Relaxed structures from a DFT study of Ga on Al's site in RuAl (Pm-3m)

They can include metastable forms and reference structures, such as a clean host or a free molecule. Learned potentials proposed many of the starting structures, and made any amorphous part.

A periodic cell (Al63GaRu64), relaxed in PBEsol:
128
Lattice="11.9032 0 0 0 11.9032 0 0 0 11.9032" pbc="T T T"
Ru 0.005 0.004 0.003
Ru 2.974 0.004 0.002
Ru 0.004 2.971 0.002
Ru 2.975 2.972 0.002
Ru 5.953 5.952 -0.001
Ru 8.929 5.952 0
Ru 5.953 8.928 0
Ru 8.929 8.928 0
Ga 1.49 1.489 1.486
Al 4.481 1.488 1.487
Al 7.441 1.488 1.487
Al 10.4 1.488 1.487
Al 1.489 4.479 1.485
Al 4.463 4.462 1.486
Al 7.441 4.463 1.487
Al 10.419 4.462 1.487
Al 1.489 7.44 1.486
Al 4.464 7.44 1.487
Al 7.441 7.44 1.487
Al 10.418 7.439 1.487
Al 1.49 10.4 1.486
Al 4.463 10.417 1.487
Al 7.441 10.416 1.487
Al 10.418 10.418 1.487
Ru 0.006 0.004 2.971
Ru 2.973 0.004 2.971
Ru 0.006 2.972 2.972
Ru 2.974 2.973 2.971
Ru 5.954 2.978 2.977
Ru 8.927 2.978 2.977
Ru 0 5.953 2.977
Ru 2.979 5.954 2.977
Ru 5.953 5.952 2.974
Ru 8.929 5.952 2.974
Ru -0.001 8.926 2.977
Ru 2.98 8.926 2.977
Ru 5.953 8.928 2.974
Ru 8.929 8.928 2.974
Ru 5.955 11.901 2.977
Ru 8.927 11.901 2.977
Al 1.49 1.488 4.479
Al 4.463 1.488 4.461
Al 7.441 1.488 4.462
Al 10.418 1.488 4.461
Al 1.49 4.462 4.461
Al 4.464 4.462 4.461
Al 7.441 4.465 4.464
Al 10.418 4.462 4.461
Al 1.489 7.44 4.462
Al 4.467 7.44 4.464
Al 7.441 7.44 4.462
Al 10.416 7.439 4.464
Al 1.49 10.417 4.461
Al 4.463 10.417 4.461
Al 7.441 10.414 4.464
Al 10.418 10.417 4.461
Ru 5.953 0.001 5.95
Ru 8.929 0.001 5.95
Ru 0 2.979 5.952
Ru 2.979 2.978 5.952
Ru 5.953 2.976 5.95
Ru 8.929 2.976 5.95
Ru 0.002 5.951 5.95
Ru 2.977 5.952 5.95
Ru 5.953 5.952 5.951
Ru 8.929 5.952 5.95
Ru 0.002 8.928 5.95
Ru 2.977 8.928 5.95
Ru 5.953 8.928 5.95
Ru 8.929 8.927 5.95
Ru -0.001 11.901 5.952
Ru 2.98 11.901 5.952
Al 1.489 1.488 7.438
Al 4.465 1.488 7.438
Al 7.441 1.488 7.438
Al 10.417 1.488 7.438
Al 1.489 4.463 7.439
Al 4.467 4.466 7.438
Al 7.441 4.464 7.438
Al 10.415 4.466 7.438
Al 1.489 7.44 7.438
Al 4.465 7.44 7.438
Al 7.441 7.44 7.438
Al 10.418 7.439 7.438
Al 1.489 10.416 7.438
Al 4.467 10.414 7.438
Al 7.441 10.416 7.438
Al 10.415 10.414 7.438
Ru 5.953 0 8.926
Ru 8.929 0.001 8.926
Ru -0.001 2.978 8.925
Ru 2.98 2.978 8.924
Ru 5.953 2.976 8.927
Ru 8.929 2.976 8.927
Ru 0.002 5.951 8.927
Ru 2.977 5.952 8.927
Ru 5.953 5.952 8.926
Ru 8.929 5.952 8.926
Ru 0.002 8.928 8.926
Ru 2.976 8.928 8.927
Ru 5.953 8.928 8.926
Ru 8.929 8.928 8.926
Ru -0.001 11.902 8.925
Ru 2.98 11.901 8.925
Al 1.49 1.489 10.398
Al 4.464 1.488 10.415
Al 7.441 1.488 10.415
Al 10.418 1.488 10.416
Al 1.489 4.461 10.417
Al 4.463 4.462 10.416
Al 7.441 4.465 10.413
Al 10.418 4.463 10.416
Al 1.489 7.44 10.415
Al 4.467 7.44 10.413
Al 7.441 7.44 10.415
Al 10.415 7.44 10.413
Al 1.489 10.417 10.416
Al 4.464 10.417 10.416
Al 7.441 10.414 10.413
Al 10.418 10.417 10.416
Ru 5.955 2.978 11.9
Ru 8.927 2.978 11.9
Ru -0.001 5.953 11.9
Ru 2.98 5.954 11.9
Ru -0.001 8.926 11.9
Ru 2.979 8.926 11.9
Ru 5.955 11.901 11.9
Ru 8.927 11.901 11.9
